Relaxed surfaces of PtIn (P63/mmc)

Miller indices refer to the conventional cell with roughly a = 4.2 Å, c = 5.4 Å. A slab's termination, or an adsorbate's site, needn't be the most stable one. Unless it was free, the lattice is the bulk crystal's, which may come from another functional.

A (11-20) slab (8 In and 8 Pt atoms), relaxed in RPBE:
16
Lattice="5.6357 0 0 0 7.2788 0 0 0 20.6436" pbc="T T F"
Pt 0 0 7.107
Pt 2.818 0 7.107
In 4.227 2.303 7.374
In 1.409 4.976 7.374
In 1.409 1.165 9.18
In 4.227 6.114 9.18
Pt 0 3.639 9.324
Pt 2.818 3.639 9.324
Pt 0 0 11.319
Pt 2.818 0 11.319
In 4.227 2.474 11.464
In 1.409 4.805 11.464
In 1.409 1.336 13.27
In 4.227 5.942 13.27
Pt 0 3.639 13.537
Pt 2.818 3.639 13.537

A (11-20) slab with CO added as an adsorbate (1 C, 8 In, 1 O and 8 Pt atoms), relaxed in RPBE with the first 8 atoms held:
18
Lattice="5.6357 0 0 0 7.2788 0 0 0 20.6436" pbc="T T F"
Pt 0 0 5.857
Pt 2.818 0 5.857
In 4.227 2.303 6.124
In 1.409 4.976 6.124
In 1.409 1.165 7.93
In 4.227 6.114 7.93
Pt 0 3.639 8.074
Pt 2.818 3.639 8.074
Pt 2.819 7.272 10.063
Pt 5.635 7.272 10.063
In 4.227 2.453 10.178
In 1.409 4.804 10.203
In 4.227 5.945 12.027
In 1.409 1.212 12.087
Pt 0.037 3.561 12.458
Pt 2.782 3.562 12.457
C 4.227 2.994 13.777
O 4.227 2.563 14.878

A (11-20) slab with CO added as an adsorbate (1 C, 8 In, 1 O and 8 Pt atoms), relaxed in RPBE with the first 8 atoms held:
18
Lattice="5.6357 0 0 0 7.2788 0 0 0 20.6436" pbc="T T F"
Pt 0 0 5.857
Pt 2.818 0 5.857
In 4.227 2.303 6.124
In 1.409 4.976 6.124
In 1.409 1.165 7.93
In 4.227 6.114 7.93
Pt 0 3.639 8.074
Pt 2.818 3.639 8.074
Pt 2.817 7.273 10.046
Pt 0.001 0.001 10.064
In 4.259 2.507 10.255
In 1.371 4.761 10.261
In 4.222 5.901 11.942
In 1.425 1.362 11.951
Pt 2.821 3.635 12.32
Pt 0.002 3.629 12.613
C 5.62 3.582 14.518
O 5.604 3.547 15.676
